Relaxed point defects in KDyTe2 (R-3m)

Each is one defect in a periodic cell, named by the atoms that it adds and removes. Nearby atoms may have rearranged, and its site needn't be the most stable one. Unless it was free, the lattice is the bulk crystal's, which may come from another functional.

One interstitial H atom (Dy12HK12Te24, charge +1), loosely relaxed in r2SCAN+rVV10:
49
Lattice="-8.9013 2.5696 -8.0994 -2.2253 -8.9935 -8.0994 -11.1266 1.2848 8.0994" pbc="T T T"
Dy -11.079 -3.745 -12.259
Te -6.722 -6.429 -10.458
Te -11.249 -6.396 -10.395
Te -13.311 -2.606 -10.449
Te -8.914 -2.567 -10.444
K -17.787 -5.124 -8.135
K -8.887 -5.103 -8.071
K -4.467 -5.138 -8.117
K -11.123 -1.275 -8.109
K -13.43 -5.113 -8.01
Te -8.905 -7.701 -5.778
Te -4.421 -7.707 -5.753
Te -20.018 -3.837 -5.79
Te -15.608 -3.843 -5.752
Te -11.135 -3.843 -5.772
Te -6.66 -3.834 -5.756
Te -13.41 -0.024 -5.812
Te -8.9 0.031 -5.762
Dy -11.234 1.227 -4.152
Dy -6.544 1.261 -4.234
Dy -11.122 -6.412 -4.059
Dy -6.675 -6.42 -4.072
Dy -13.37 -2.575 -4.054
Dy -8.91 -2.565 -4.075
Dy -15.596 1.295 -4.054
Dy -15.56 -6.405 -4.033
Dy -17.796 -2.551 -4.035
Dy -4.442 -2.567 -4.04
Te -8.892 -5.123 -2.359
Te -11.12 -1.266 -2.37
Te -6.692 -1.206 -2.357
Te -13.331 2.575 -2.363
Te -13.349 -5.126 -2.337
Te -15.575 -1.271 -2.336
Te -2.233 -1.274 -2.338
Te -17.795 2.586 -2.338
H -7.882 1.273 -2.215
K -13.352 -7.698 -0.023
K -6.7 -3.856 -0.031
K -11.121 -3.832 -0.031
K -17.808 0.007 -0.019
K -13.32 0.01 -0.049
K -4.44 0.019 0.001
K -8.95 -0.049 0.075
Te -8.913 -2.574 2.344
Te -13.349 -2.515 2.305
Te -15.511 1.256 2.28
Te -11.139 1.294 2.348
Dy -11.114 -1.26 4.062
